Relaxed surfaces of Y3AgN (Pm-3m)

Miller indices refer to the conventional cell with roughly a = 4.8 Å. A slab's termination, or an adsorbate's site, needn't be the most stable one. Unless it was free, the lattice is the bulk crystal's, which may come from another functional.

A (100) slab (3 Ag, 3 N and 9 Y atoms, net moment 2.4 μB), relaxed in r2SCAN with the first 5 atoms held:
15
Lattice="4.7894 0 0 0 4.7894 0 0 0 27.2736" pbc="T T F"
Ag 0 0 12.439
Y 2.395 2.395 12.439
Y 2.395 0 14.834
Y 0 2.395 14.834
N 2.395 2.395 14.834
Y 2.395 2.395 7.748
Ag 0 0 8.127
N 2.395 2.395 10
Y 2.395 0 10.116
Y 0 2.395 10.116
Y 2.395 2.395 17.228
Ag 0 0 17.272
N 2.395 2.395 19.533
Y 2.395 0 19.623
Y 0 2.395 19.623

A (110) slab (4 Ag, 4 N and 12 Y atoms, net moment 2.3 μB), relaxed in r2SCAN with the first 8 atoms held:
20
Lattice="4.7894 0 0 0 6.7733 0 0 0 28.8466" pbc="T T F"
Ag 0 0 12.73
Y 0 3.387 12.73
N 2.395 3.387 12.73
Y 2.395 1.693 14.423
Y 2.395 5.08 14.423
Y 0 0 16.117
N 2.395 0 16.117
Ag 0 3.387 16.117
Y 2.395 2.059 8.174
Y 0 6.609 9.247
N 2.395 0.126 9.34
Ag 0 3.101 9.659
Y 2.395 4.779 10.771
Y 2.395 1.352 11.297
Y 2.395 4.738 17.55
Y 2.395 1.393 18.076
Ag 0 6.488 19.188
N 2.395 3.513 19.507
Y 0 3.222 19.599
Y 2.395 5.445 20.672

A (310) slab (14 Ag, 14 N and 42 Y atoms, net moment 5.6 μB), relaxed in r2SCAN with the first 24 atoms held:
70
Lattice="9.5789 0 0 0 15.1455 0 0 0 25.9019" pbc="T T F"
Y 2.395 2.272 11.436
Y 7.184 2.272 11.436
Y 2.395 9.845 11.436
Y 7.184 9.845 11.436
Y 0 0 12.194
N 2.395 0 12.194
Y 4.789 0 12.194
N 7.184 0 12.194
Ag 0 7.573 12.194
Ag 4.789 7.573 12.194
Y 2.395 5.301 12.951
Y 7.184 5.301 12.951
Y 2.395 12.874 12.951
Y 7.184 12.874 12.951
Ag 0 3.029 13.708
Ag 4.789 3.029 13.708
Y 0 10.602 13.708
N 2.395 10.602 13.708
Y 4.789 10.602 13.708
N 7.184 10.602 13.708
Y 2.395 0.757 14.465
Y 7.184 0.757 14.465
Y 2.395 8.33 14.465
Y 7.184 8.33 14.465
Ag 0.003 5.594 8.015
Y 0.035 13.238 8.115
N 2.103 13.277 8.098
Y 6.718 11.187 8.434
Y 2.484 3.681 8.524
Y 7.111 3.696 8.525
Y 2.989 11.371 8.494
Y 0.041 9.452 8.99
Y 4.753 8.61 9.248
N 7.156 9.14 9.242
N 2.4 9.118 9.26
Ag 9.541 1.491 9.507
Ag 4.813 1.863 9.616
Y 2.68 14.6 9.671
Y 1.996 6.888 9.915
Y 7.574 6.898 9.896
Y 6.948 14.515 9.881
N 2.389 4.56 10.596
N 7.198 4.58 10.598
Y 4.793 4.84 10.718
Y 9.577 4.338 10.761
Ag 4.832 12.127 10.837
Ag 9.48 12.032 10.866
Ag 4.69 13.716 15.036
Y 4.788 6.264 15.141
Ag 0.043 13.62 15.064
Y 0.003 5.762 15.184
N 2.408 6.022 15.304
N 7.178 6.042 15.306
Y 2.784 3.703 16.006
Y 6.785 3.714 15.987
Y 2.159 11.232 16.021
Y 7.469 11.148 16.231
Ag 0.023 8.739 16.286
Ag 4.751 9.111 16.395
N 7.189 1.484 16.642
N 2.366 1.462 16.66
Y 9.543 1.992 16.654
Y 4.831 1.15 16.912
Y 2.321 6.906 17.377
Y 7.274 6.921 17.378
Y 7.779 14.376 17.408
Y 1.928 14.56 17.468
Y 4.824 12.509 17.787
N 6.893 12.471 17.804
Ag 4.793 5.008 17.887

A (210) slab (10 Ag, 10 N and 30 Y atoms, net moment 4.2 μB), relaxed in r2SCAN with the first 16 atoms held:
50
Lattice="4.7894 0 0 0 21.419 0 0 0 26.0095" pbc="T T F"
Y 2.395 0 11.934
Y 0 5.355 11.934
N 2.395 5.355 11.934
Y 2.395 10.709 11.934
Y 0 16.064 11.934
N 2.395 16.064 11.934
Y 2.395 3.213 13.005
Ag 0 8.568 13.005
Y 2.395 13.922 13.005
Ag 0 19.277 13.005
Y 0 1.071 14.076
N 2.395 1.071 14.076
Y 2.395 6.426 14.076
Y 0 11.78 14.076
N 2.395 11.78 14.076
Y 2.395 17.135 14.076
Y 0 14.17 7.637
N 2.395 13.935 7.855
Y 2.395 18.735 7.896
Y 2.395 0.848 8.702
Y 2.395 11.967 8.868
Ag 0 17.234 9.065
Ag 0 6.328 9.186
Y 2.395 15.304 9.632
Y 0 9.628 9.694
N 2.395 20.291 9.704
Y 2.395 4.295 9.863
N 2.395 9.733 9.882
Y 0 20.23 9.876
Ag 0 2.106 10.739
Y 2.395 7.563 10.838
Ag 0 12.858 10.859
Y 2.395 18.296 11.116
Y 2.395 9.538 14.918
Y 2.395 20.317 15.149
Ag 0 4.322 15.191
Ag 0 14.974 15.17
Y 0 7.466 16.148
Y 2.395 12.57 16.232
N 2.395 18.064 16.188
Y 2.395 2.168 16.255
N 2.395 7.559 16.31
Y 0 18.322 16.305
Ag 0 10.443 16.817
Ag 0 0.165 16.86
Y 2.395 16.073 17.11
Y 2.395 5.386 17.399
Y 2.395 8.928 18.096
N 2.395 3.329 18.174
Y 0 3.137 18.366
